Relaxed structures: amorphous SiO2/HfO2 with an oxide layer of 50% Eu and 50% Ta

Each slab has the added oxide between SiO2 below and HfO2 above. Learned potentials melted, quenched and relaxed it. DFT then relaxed only its middle, for up to 12 steps.

A slab (Eu4Hf24O112Si24Ta4), relaxed in r2SCAN:
168
Lattice="10.5 0 0 0 10.5 0 0 0 30" pbc="T T F"
O 6.931 1.698 5.362
O 6.355 4.455 5.592
O 7.755 9.486 5.586
O 8.863 3.273 5.711
O 6.727 7.056 5.861
O 9.401 7.14 5.949
Si 7.271 3.165 6.006
Si 6.895 0.259 6.164
O 0.881 2.665 6.199
Si 8.002 7.991 6.248
O 5.298 10.439 6.166
O 4.234 6.1 6.276
Si 5.842 5.8 6.407
O 1.516 6.285 6.415
O 3.029 1.208 6.784
Si 10.006 3.238 6.848
O 3.01 3.944 6.806
Si 2.876 5.554 7
Si 10.464 6.344 6.955
Si 2.219 2.569 7.118
O 10.113 4.796 7.294
Si 4.367 0.51 7.37
O 7.133 3.147 7.619
O 7.339 0.576 7.723
O 8.03 8.326 7.833
O 6.109 5.636 7.994
O 9.803 2.257 8.167
O 5.075 1.674 8.272
O 4.183 9.731 8.332
O 10.271 7.116 8.379
Si 6.678 1.872 8.489
O 2.779 5.827 8.6
O 1.797 2.549 8.698
Si 8.895 7.682 9.038
Si 0.36 2.753 9.381
Si 6.341 6.421 9.406
O 5.627 7.886 9.378
O 7.957 6.493 9.594
Si 4.737 9.188 9.732
O 0.578 4.339 9.81
Si 1.942 5.297 9.932
O 7.12 1.863 10.038
O 9.13 8.648 10.315
O 5.479 10.437 10.401
O 0.126 1.743 10.606
O 1.51 6.683 10.664
O 3.515 8.872 10.746
O 5.859 5.725 10.785
O 2.927 4.524 10.983
Si 6.249 1.106 11.219
O 2.086 0.363 11.828
Si 0.55 0.856 11.874
Si 9.444 8.651 11.899
O 5.482 2.202 12.052
Si 2.94 9.491 12.115
O 10.146 10.065 12.13
Si 1.28 6.976 12.237
O 5.977 8.035 12.161
O 7.055 0.12 12.271
Si 5.736 6.407 12.281
O 10.211 7.32 12.397
Si 3.17 4.986 12.538
O 4.155 6.259 12.615
O 2.006 8.332 12.741
O 1.731 5.641 13.046
O 8.269 8.568 13.035
Si 6.749 9.209 12.971
O 0.355 1.813 13.183
O 4.042 9.922 13.222
O 8.243 2.882 13.281
O 6.602 5.658 13.4
O 3.666 3.781 13.468
Eu 6.154 3.368 13.747
Si 9.522 2.413 14.058
O 6.298 9.236 14.531
Eu 2.161 2.601 14.621
O 10.431 3.672 14.639
O 5.456 1.4 15.022
Ta 4.517 10.128 15.085
O 9.225 1.329 15.197
Eu 8.376 7.593 15.223
O 2.762 0.515 15.377
O 10.283 6.532 15.514
O 2.132 4.471 15.849
O 3.968 8.502 15.898
Ta 0.261 4.882 16.11
O 6.523 3.551 16.436
O 8.851 9.248 16.485
O 0.939 1.916 16.599
O 3.676 2.58 16.872
Hf 9.603 0.625 17
Ta 5.883 1.775 16.971
O 7.444 6.647 17.021
O 4.595 0.181 17.103
O 9.303 4.185 17.124
O 4.063 5.886 17.182
O 7.406 0.771 17.268
Ta 2.466 0.991 17.366
O 0.96 10.089 17.468
Hf 3.866 7.697 17.674
Hf 3.034 4.308 17.771
Hf 7.415 4.861 17.772
O 1.077 4.959 17.979
Eu 7.599 8.817 18.402
O 9.463 2.012 18.723
O 5.613 2.314 18.768
O 1.957 2.589 18.846
O 2.181 7.693 18.815
O 5.45 7.925 18.836
O 9.574 7.601 18.909
O 9.327 10.084 18.925
O 2.838 0.155 19.109
Hf 10.47 3.726 19.185
Hf 0.554 9.009 19.202
O 6.159 5.16 19.264
O 8.75 4.838 19.46
O 3.348 5.087 19.662
O 7.174 10.478 20.162
Hf 9.132 0.961 20.419
Hf 5.652 6.617 20.397
Hf 2.123 1.394 20.501
Hf 5.926 1.465 20.506
Hf 2.204 6.402 20.499
Hf 9.369 6.435 20.489
O 0.523 5.189 20.555
O 0.566 10.478 20.594
O 7.477 7.378 20.835
O 0.32 2.489 20.925
O 3.969 2.084 21.026
O 7.571 2.399 21.004
O 3.903 7.451 21.04
O 0.529 7.73 20.978
O 2.215 1.169 22.616
O 5.718 1.169 22.615
O 9.213 1.163 22.613
O 2.21 6.418 22.614
O 5.716 6.42 22.611
O 9.219 6.413 22.612
O 2.216 3.694 22.804
O 5.715 3.696 22.802
O 9.215 3.689 22.808
O 2.216 8.944 22.805
O 5.715 8.946 22.803
O 9.217 8.94 22.805
Hf 0.466 2.575 23.096
Hf 3.965 2.579 23.097
Hf 7.464 2.576 23.098
Hf 0.465 7.824 23.098
Hf 3.964 7.83 23.094
Hf 7.464 7.827 23.092
Hf 2.215 5.162 24.196
Hf 5.715 5.163 24.193
Hf 9.215 5.161 24.196
Hf 2.216 10.411 24.197
Hf 5.716 10.412 24.196
Hf 9.215 10.409 24.196
O 0.463 1.201 24.568
O 3.966 1.203 24.567
O 7.466 1.203 24.572
O 0.467 4.01 24.622
O 3.966 4.013 24.622
O 7.462 4.013 24.622
O 0.463 6.451 24.573
O 3.964 6.454 24.564
O 7.465 6.454 24.564
O 0.466 9.26 24.624
O 3.966 9.261 24.624
O 7.464 9.261 24.619

A slab (Eu4Hf24O112Si24Ta4), relaxed in r2SCAN:
168
Lattice="10.5 0 0 0 10.5 0 0 0 30" pbc="T T F"
O 0.493 5.216 5.369
O 2.573 7.153 5.557
O 10.473 7.84 5.812
O 10.097 2.412 5.973
Si 1.056 6.641 5.995
O 5.292 7.533 6.077
O 3.752 9.564 6.109
O 7.954 8.522 6.222
Si 0.107 3.94 6.361
O 7.368 5.939 6.437
Si 3.743 7.962 6.409
O 5.491 1.182 6.576
Si 6.806 7.455 6.693
O 10.063 10.273 6.699
O 2.925 1.389 6.848
Si 9.496 8.738 6.765
Si 4.159 0.345 7.001
O 8.011 1.134 7.109
Si 9.605 1.288 7.081
O 1.523 3.655 7.065
O 6.892 3.44 7.23
O 9.396 4.462 7.299
Si 6.64 1.864 7.507
Si 7.82 4.749 7.462
O 1.114 6.364 7.587
Si 2.595 2.684 7.739
O 3.295 7.754 7.974
O 3.906 3.559 8.058
O 6.683 7.696 8.304
O 9.544 8.254 8.326
O 5.128 5.672 8.526
O 4.412 10.347 8.538
O 10.08 1.79 8.575
Si 2.109 6.927 8.719
O 7.615 5.301 8.981
O 6.284 1.548 9.072
O 2.072 2.208 9.175
Si 4.027 4.717 9.179
Si 6.416 6.373 9.189
O 0.793 10.194 9.344
O 2.716 5.612 9.45
Si 0.765 1.296 9.586
Si 10.495 8.775 9.615
Si 5.199 0.564 9.747
O 1.252 7.747 9.787
O 4.481 4.124 10.601
O 5.879 9.879 10.611
O 4.313 1.487 10.743
O 6.192 6.673 10.739
O 9.694 8.84 10.997
O 0.548 1.534 11.175
Si 4.818 2.842 11.52
O 6.347 2.769 11.925
Si 6.254 9.885 12.172
Si 5.821 6.917 12.265
O 7.614 0.14 12.521
O 4.234 6.982 12.494
O 9.615 3.258 12.588
Si 0.177 2.031 12.665
O 6.566 8.341 12.665
O 3.992 3.006 12.915
Eu 9.169 9.066 13.035
O 4.97 10.438 12.99
O 6.468 5.809 13.246
O 1.44 2.906 13.332
Eu 7.748 2.356 13.429
O 1.744 6.35 13.386
O 9.051 6.615 13.393
O 2.765 8.903 13.447
Si 3.021 7.268 13.547
O 10.049 0.838 13.594
Eu 0.112 4.949 13.875
Si 3.713 10.115 13.946
Si 2.897 2.542 13.97
O 2.818 0.933 14.122
Si 7.763 5.995 14.196
O 8.229 4.544 14.793
O 7.357 0.891 15.122
O 3.62 7.135 15.081
O 3.198 3.238 15.404
O 7.487 7.141 15.358
O 4.416 9.804 15.39
O 9.603 8.951 15.54
O 10.307 3.039 15.551
O 10.259 6.069 16.047
Eu 9.434 0.799 16.161
O 5.088 5.278 16.295
Hf 6.016 0.259 16.418
Ta 9.012 7.423 16.48
Ta 3.997 8.039 16.683
O 5.577 2.225 16.822
Hf 9.375 4.166 16.81
Ta 4.37 3.791 16.873
O 2.44 9.04 17.058
O 5.607 8.809 17.246
O 8.41 2.522 17.403
O 8.053 5.634 17.43
O 7.71 10.287 17.363
O 3.624 6.977 18.237
O 3.093 4.228 18.269
O 8.825 8.009 18.289
O 0.134 0.061 18.399
O 0.196 4.516 18.438
O 5.624 0.493 18.659
O 5.628 4.011 18.656
O 2.815 0.61 18.783
Hf 6.87 2.241 18.759
O 0.971 7.566 18.794
Ta 1.791 9.585 18.804
Hf 1.897 5.769 18.971
Hf 7.128 9.363 19.102
Hf 7.077 5.563 19.154
O 6.303 7.437 19.181
O 7.98 0.884 19.714
O 7.997 3.716 19.676
Hf 9.867 7.615 20.148
O 3.27 9.054 20.079
Hf 4.285 0.602 20.232
Hf 4.576 7.459 20.244
Hf 9.789 0.47 20.256
Hf 4.299 3.93 20.311
Hf 9.825 4.144 20.259
O 8.674 6.012 20.275
O 3.243 5.77 20.441
O 8.617 9.151 20.483
O 0.11 2.299 20.627
O 3.272 2.325 20.57
O 5.773 2.277 20.632
O 0.67 9.38 20.647
O 0.65 5.752 20.679
O 5.722 9.346 20.708
O 5.735 5.638 20.766
O 9.877 0.531 22.348
O 9.879 4.032 22.344
O 9.876 7.531 22.345
O 4.627 0.534 22.352
O 4.627 4.038 22.355
O 4.626 7.534 22.355
O 7.157 0.53 22.539
O 1.908 4.029 22.549
O 7.157 4.03 22.54
O 7.154 7.528 22.547
O 1.907 0.53 22.552
O 1.907 7.532 22.55
Hf 0.794 2.28 22.834
Hf 6.042 2.28 22.83
Hf 0.795 5.78 22.83
Hf 6.04 5.778 22.838
Hf 0.793 9.279 22.833
Hf 6.042 9.28 22.832
Hf 3.381 0.53 23.94
Hf 8.628 0.528 23.93
Hf 3.379 4.03 23.941
Hf 8.63 4.027 23.929
Hf 3.379 7.53 23.942
Hf 8.631 7.527 23.931
O 4.677 2.283 24.306
O 9.925 2.283 24.304
O 4.677 5.781 24.316
O 9.926 5.777 24.302
O 4.679 9.283 24.311
O 9.926 9.276 24.305
O 2.234 2.28 24.366
O 7.484 2.278 24.353
O 2.234 5.781 24.361
O 7.484 5.776 24.359
O 2.236 9.281 24.365
O 7.485 9.281 24.354

A slab (Eu4Hf24O112Si24Ta4), relaxed in r2SCAN:
168
Lattice="10.5 0 0 0 10.5 0 0 0 30" pbc="T T F"
O 1.396 0.926 5.454
O 4.021 1.155 5.495
O 2.792 8.955 5.5
O 6.609 2.054 5.649
O 0.823 3.657 5.759
Si 2.76 0.124 5.914
O 9.337 1.757 5.901
O 4.731 3.863 6.024
O 4.261 6.503 5.951
Si 0.438 2.083 6.144
Si 5.057 2.26 6.182
O 1.676 6.366 6.348
Si 2.963 7.455 6.331
O 9.622 5.495 6.56
Si 7.914 2.068 6.654
Si 0.707 5.04 6.697
Si 5.08 5.308 6.749
O 6.716 5.609 6.761
Si 8.201 5.135 7.33
O 8.079 3.522 7.358
O 2.84 0.066 7.533
O 0.707 1.94 7.726
O 7.493 1.018 7.845
O 5.08 1.998 7.795
O 3.342 8.028 7.808
O 5.368 9.921 8.108
O 1.086 4.467 8.21
O 4.499 5.243 8.278
Si 3.788 9.513 8.301
Si 6.01 0.874 8.524
O 8.447 5.785 8.787
Si 0.792 3.009 8.929
O 9.857 2.755 9.735
Si 4.382 5.78 9.79
O 1.974 2.574 9.928
O 9.748 7.831 9.909
O 3.562 9.641 9.908
O 9.986 0.074 9.993
O 6.115 1.28 10.04
O 5.102 7.244 10.013
Si 8.865 6.489 10.205
O 2.832 5.702 10.395
Si 9.686 1.484 10.756
Si 10.215 9.133 10.77
O 7.499 6.953 10.896
O 6.644 9.42 10.941
O 4.888 4.718 10.979
O 1.3 9.031 11.012
Si 6.21 7.853 11.065
Si 6.723 0.517 11.307
Si 2.743 9.659 11.303
O 9.554 5.569 11.371
Si 1.95 2.15 11.5
O 8.259 1.169 11.566
Si 3.404 4.864 11.725
O 2.701 0.737 11.785
O 0.36 1.834 11.879
O 2.691 3.458 12.188
O 9.445 9.248 12.175
O 5.74 0.916 12.483
O 3.389 8.721 12.471
O 5.684 7.574 12.584
O 3.507 5.967 12.928
Si 9.42 5.33 13.002
Si 4.145 7.472 13.218
O 8.168 4.31 13.289
O 0.402 4.731 13.491
Hf 9.249 10.359 13.814
O 9.085 6.639 13.919
O 0.775 0.019 14.143
O 6.061 2.913 14.156
O 7.056 10.041 14.152
Ta 5.823 1.027 14.414
Si 7.038 4.17 14.48
O 4.009 0.583 14.722
O 1.425 6.881 14.699
Si 1.234 5.261 14.817
O 6.244 5.546 14.8
O 4.457 7.625 14.773
O 8.893 1.499 14.888
Eu 6.937 7.742 14.919
O 9.145 8.961 15.108
Ta 2.191 0.3 15.313
O 2.476 4.565 15.569
Hf 10.215 7.415 15.587
O 7.838 3.768 15.86
O 0.032 5.277 15.974
O 6.458 1.182 16.237
Eu 4.309 5.793 16.328
O 1.738 1.68 16.376
O 2.192 9.323 16.404
O 8.439 6.881 16.619
Ta 8.289 1.647 16.671
Hf 8.85 4.989 17.065
O 5.868 7.803 17.068
O 5.337 4.055 17.179
O 8.943 0.021 17.294
O 9.606 2.955 17.4
O 0.221 7.895 17.518
Eu 1.62 3.399 17.81
O 3.559 7.378 18.188
Hf 1.958 8.668 18.299
O 7.603 1.933 18.645
O 3.339 4.858 18.586
Ta 5.277 8.63 18.618
Hf 9.187 8.966 18.59
O 7.677 4.655 18.67
O 10.419 4.942 18.658
O 3.77 9.896 18.692
O 7.056 9.439 18.87
O 0.445 9.912 18.916
O 3.321 2.242 19.005
Hf 4.929 3.505 18.953
Hf 9.088 3.254 19.445
O 0.493 2.409 19.521
O 9.141 7.296 19.767
O 1.731 7.385 19.957
O 5.286 7.37 20.016
Hf 3.458 6.125 20.1
Hf 7.174 0.714 20.242
O 5.542 1.962 20.227
Eu 7.219 6.171 20.2
Hf 3.824 0.756 20.28
Hf 0.204 6.055 20.298
Hf 0.14 0.722 20.408
O 5.205 4.815 20.55
O 8.957 9.932 20.557
O 8.833 1.877 20.831
O 1.905 4.951 20.817
O 5.42 10.022 20.771
O 2.007 10.446 20.835
O 9.049 4.779 20.863
O 0.174 0.755 22.42
O 3.684 0.755 22.422
O 7.174 0.755 22.423
O 0.179 6.006 22.42
O 3.682 6.004 22.421
O 7.176 6.006 22.421
O 0.179 3.475 22.609
O 3.681 3.474 22.611
O 7.183 3.475 22.613
O 0.175 8.726 22.623
O 3.678 8.726 22.62
O 7.173 8.724 22.622
Hf 1.93 4.589 22.898
Hf 5.431 4.592 22.898
Hf 8.93 4.59 22.899
Hf 1.926 9.837 22.904
Hf 5.426 9.842 22.91
Hf 8.923 9.838 22.907
Hf 0.177 2.002 24.003
Hf 3.679 2.003 24.005
Hf 7.179 2.004 24.007
Hf 0.175 7.249 24.01
Hf 3.677 7.25 24.009
Hf 7.173 7.249 24.011
O 1.927 0.703 24.377
O 5.427 0.707 24.386
O 8.924 0.704 24.379
O 1.927 3.145 24.423
O 5.429 3.15 24.424
O 8.931 3.148 24.429
O 1.926 5.95 24.376
O 5.428 5.952 24.38
O 8.927 5.952 24.378
O 1.926 8.393 24.432
O 5.424 8.396 24.439
O 8.922 8.394 24.434

A slab (Eu4Hf24O112Si24Ta4), relaxed in r2SCAN:
168
Lattice="10.5 0 0 0 10.5 0 0 0 30" pbc="T T F"
O 1.267 0.123 5.489
O 0.49 7.967 5.594
O 6.557 0.323 5.684
O 2.345 2.781 5.661
O 9.202 10.196 5.73
O 3.813 0.568 5.801
O 9.549 5.747 5.982
Si 2.338 1.19 6.119
O 1.743 5.409 6.147
O 5.148 8.707 6.09
Si 0.176 9.542 6.061
O 7.135 4.186 6.307
Si 5.132 10.328 6.347
O 4.388 4.452 6.375
Si 0.481 6.482 6.38
O 7.004 6.656 6.403
Si 2.765 4.144 6.516
Si 7.849 10.387 6.615
Si 8.097 5.47 6.683
Si 6.256 7.944 7.022
Si 5.749 4.013 7.198
O 7.51 8.94 7.285
O 1.971 1.234 7.702
O 0.181 9.492 7.676
O 5.652 2.505 7.752
O 7.8 0.941 7.876
O 5.297 0.058 7.972
O 0.517 6.892 7.954
O 2.685 3.723 8.087
O 8.501 5.274 8.258
O 5.387 7.601 8.352
Si 6.307 1.23 8.524
O 5.978 4.854 8.588
Si 0.326 8.301 8.744
Si 2.272 2.344 8.832
Si 7.296 5.381 9.407
O 1.791 8.34 9.477
O 0.855 2.58 9.602
O 9.653 8.295 9.84
Si 5.713 7.801 9.928
O 3.201 1.583 9.977
O 6.456 1.746 10.002
O 7.029 6.872 9.998
O 4.277 7.337 10.49
Si 2.802 7.979 10.677
O 6.137 9.151 10.745
O 7.619 4.705 10.837
Si 0.551 2.938 11.143
O 3.156 9.502 11.172
Si 3.37 0.597 11.267
O 9.794 3.854 11.368
Si 9.587 8.029 11.463
Si 6.293 1.65 11.582
O 1.821 3.943 11.583
O 2.169 6.756 11.574
O 9.565 6.425 11.714
O 4.885 0.85 11.822
Si 8.828 4.996 11.905
O 7.397 0.6 12.095
O 8.234 8.571 12.14
O 0.304 8.863 12.111
O 0.39 1.705 12.167
O 4.088 4.868 12.181
Si 6.943 9.508 12.166
O 6.183 3.075 12.307
Si 2.511 5.329 12.258
O 2.583 0.904 12.644
Si 5.013 3.892 13.126
Hf 0.736 10.373 13.331
O 8.513 4.817 13.493
O 6.126 9.366 13.545
O 4.142 2.733 13.825
Eu 1.929 2.918 13.796
O 1.95 5.229 13.765
Eu 4.342 0.269 14.165
O 5.693 4.91 14.186
O 2.187 9.4 14.363
O 9.541 10.193 14.42
O 9.132 2.538 14.636
O 0.996 1.28 14.916
Si 8.758 4.091 14.942
O 5.723 0.96 15.666
O 4.56 8.849 15.677
Ta 9.568 1.038 15.793
O 9.918 4.775 15.884
Eu 6.768 9.358 15.943
O 2.327 3.355 15.951
O 7.521 4.047 16.019
Ta 5.512 5.432 16.003
O 3.872 6.217 16
Eu 1.71 5.496 16.15
Ta 2.819 9.045 16.202
O 3.102 0.423 16.292
O 1.22 7.721 16.303
O 6.683 6.882 16.499
O 7.946 0.753 16.632
Hf 1.762 1.792 16.882
O 0.356 10.273 16.947
Hf 6.284 2.263 17.04
O 5.132 3.905 16.997
O 10.331 2.372 17.14
O 8.682 8.658 17.102
Ta 10.482 8.46 17.596
Hf 9.12 4.34 17.914
O 9.565 6.516 18.062
O 2.687 8.924 18.122
O 7.848 2.718 18.244
O 1.88 5.274 18.314
Hf 7.641 7.243 18.284
O 6.438 8.944 18.283
O 7.346 5.271 18.598
O 5.364 1.647 18.693
O 2.381 2.022 18.778
O 4.602 6.297 19.376
O 0.349 8.793 19.367
O 9.851 3.594 19.591
Hf 2.882 5.415 19.908
Hf 3.972 1.867 20.042
Hf 2.249 9.117 20.027
O 9.748 0.999 20.064
Hf 8.115 2.022 20.056
O 4.234 10.121 20.143
Hf 0.757 2.211 20.186
O 4.517 3.842 20.185
Hf 6.039 5.239 20.198
Hf 6 9.275 20.163
O 6.992 7.335 20.375
O 7.144 0.303 20.643
O 2.014 0.539 20.725
O 2.352 7.253 20.687
O 2.06 3.689 20.759
O 7.292 3.718 20.775
O 0.69 2.041 22.32
O 5.936 2.046 22.325
O 0.681 5.545 22.324
O 5.933 5.54 22.31
O 0.683 9.035 22.326
O 5.936 9.036 22.319
O 3.214 2.039 22.519
O 8.463 2.043 22.513
O 3.207 5.54 22.512
O 8.46 5.543 22.523
O 3.211 9.038 22.513
O 8.462 9.044 22.526
Hf 2.099 0.289 22.805
Hf 7.349 0.293 22.809
Hf 2.097 3.79 22.803
Hf 7.346 3.793 22.804
Hf 2.093 7.29 22.807
Hf 7.348 7.292 22.804
Hf 4.682 2.04 23.908
Hf 9.933 2.042 23.902
Hf 4.684 5.54 23.895
Hf 9.931 5.542 23.911
Hf 4.682 9.037 23.901
Hf 9.934 9.041 23.913
O 0.727 0.292 24.276
O 3.536 0.288 24.332
O 5.975 0.289 24.276
O 8.787 0.298 24.337
O 0.726 3.793 24.275
O 3.535 3.791 24.329
O 5.976 3.797 24.276
O 8.785 3.79 24.332
O 0.726 7.292 24.285
O 3.535 7.29 24.328
O 5.975 7.287 24.271
O 8.784 7.293 24.338

A slab (Eu4Hf24O112Si24Ta4), relaxed in r2SCAN:
168
Lattice="10.5 0 0 0 10.5 0 0 0 30" pbc="T T F"
O 7.506 3.908 5.384
O 5.923 6.235 5.574
O 10.264 2.8 5.662
Si 6.281 4.722 6.146
Si 8.931 3.667 6.171
O 4.933 3.802 6.218
O 3.517 6.931 6.203
O 5.306 8.948 6.216
O 1.143 0.468 6.292
O 2.437 2.69 6.298
Si 5.055 7.336 6.44
O 4.754 1.205 6.51
O 9.44 5.187 6.48
Si 0.943 2.064 6.577
O 1.452 8.335 6.698
Si 3.985 2.627 6.847
O 1.377 5.684 7.023
Si 2.263 7.018 7.206
Si 4.836 10.209 7.175
Si 1.723 9.815 7.277
O 8.547 2.899 7.553
O 6.855 5.044 7.635
O 3.308 9.922 7.602
Si 10.419 5.594 7.702
O 5.298 7.05 8.027
O 0.447 2.175 8.147
O 3.798 2.827 8.451
O 10.167 6.987 8.478
O 5.816 10.239 8.48
Si 6.586 6.3 8.619
Si 9.658 3 8.732
O 7.691 7.498 8.684
O 1.031 9.946 8.698
O 2.628 7.058 8.787
O 10.247 4.505 8.884
Si 9.067 7.473 9.544
Si 4.55 2.585 9.894
O 8.879 2.423 10.003
O 6.188 2.679 9.987
Si 5.115 10.135 10.011
O 6.38 5.764 10.12
O 9.588 8.871 10.143
O 4.24 1.01 10.229
Si 2.987 7.712 10.221
O 4.188 8.803 10.16
Si 0.563 9.556 10.174
O 8.863 6.383 10.714
O 1.667 8.505 10.797
Si 7.552 2.696 10.9
O 3.967 3.746 10.875
O 0.412 0.435 10.981
O 3.402 6.445 11.18
O 6.174 10.038 11.248
Si 7.51 5.708 11.315
O 7.736 4.132 11.613
Si 3.24 4.91 11.735
O 1.658 4.559 11.792
O 7.502 1.583 12.076
Si 0.562 1.271 12.344
O 10.289 2.732 12.282
Si 6.432 0.475 12.577
O 7.013 6.456 12.609
O 2.088 1.539 12.706
Si 0.466 4.122 12.784
O 10.12 5.496 13.121
O 5.096 1.118 13.165
O 3.801 4.931 13.29
O 10.429 0.283 13.502
O 10.351 8.087 13.779
O 6.997 10.138 13.902
Eu 5.568 6.363 14.126
Eu 3.315 0.82 14.252
O 0.965 3.784 14.296
Si 0.065 6.565 14.293
Si 0.345 9.505 14.391
O 4.834 8.405 14.675
O 1.634 6.45 14.788
O 1.928 9.495 14.793
Hf 2.666 4.613 15.097
O 3.181 2.636 15.536
Ta 6.262 9.496 15.54
O 8.695 2.032 15.646
O 9.666 6.193 15.621
O 7.296 8.021 15.803
O 10.028 9.68 15.796
O 6.633 5.658 15.906
O 4.029 5.85 15.926
Eu 3.083 8.014 16.135
Eu 9.969 3.819 16.174
O 4.621 9.968 16.619
Ta 9.328 0.691 16.668
O 1.551 4.359 16.783
O 0.48 1.735 16.929
O 7.454 10.397 16.895
Hf 8.228 6.652 17.014
O 8.233 4.538 17.314
Hf 2.325 2.576 17.385
Hf 5.454 5.106 17.417
O 3.959 3.788 17.825
O 8.714 8.434 18.306
O 2.737 8.611 18.337
O 2.981 0.964 18.483
O 6.834 6.251 18.532
O 9.102 0.633 18.633
O 4.321 6.301 18.569
O 5.965 8.724 18.56
O 9.46 6.064 18.78
Hf 4.306 9.916 18.796
O 6.039 0.755 18.92
O 6.306 3.77 18.913
Ta 7.506 9.855 19.033
O 9.693 3.346 19.114
O 1.898 3.22 19.33
Ta 8.148 4.506 19.276
Hf 3.335 4.722 19.577
O 1.778 5.888 20.065
Hf 5.778 7.199 20.134
Hf 9.269 7.463 20.158
Hf 2.33 7.734 20.196
Hf 9.461 1.781 20.3
Hf 5.973 2.211 20.32
Hf 2.614 1.704 20.366
O 0.507 8.367 20.401
O 4.251 8.498 20.41
O 7.519 8.48 20.503
O 4.179 3.114 20.558
O 7.831 0.513 20.731
O 4.281 0.558 20.737
O 7.821 3.065 20.686
O 0.771 0.919 20.766
O 7.892 5.83 20.775
O 4.496 5.771 20.882
O 2.555 1.801 22.413
O 6.056 1.805 22.413
O 9.557 1.8 22.415
O 2.554 7.049 22.398
O 9.558 7.049 22.401
O 6.052 7.053 22.397
O 2.555 4.519 22.598
O 6.057 4.524 22.6
O 9.559 4.519 22.596
O 2.555 9.774 22.605
O 6.057 9.778 22.608
O 9.555 9.774 22.605
Hf 0.806 0.388 22.896
Hf 4.306 0.388 22.896
Hf 7.807 0.389 22.898
Hf 0.808 5.636 22.879
Hf 4.305 5.635 22.879
Hf 7.809 5.636 22.877
Hf 2.556 3.051 23.996
Hf 6.057 3.053 23.995
Hf 9.558 3.053 23.995
Hf 2.554 8.295 23.987
Hf 6.055 8.296 23.987
Hf 9.555 8.297 23.988
O 0.809 1.754 24.372
O 4.307 1.754 24.371
O 7.807 1.756 24.372
O 0.806 4.198 24.414
O 4.305 4.197 24.412
O 7.809 4.198 24.41
O 0.809 7 24.356
O 4.304 6.998 24.355
O 7.804 7.001 24.351
O 0.804 9.441 24.418
O 4.304 9.44 24.416
O 7.806 9.442 24.42
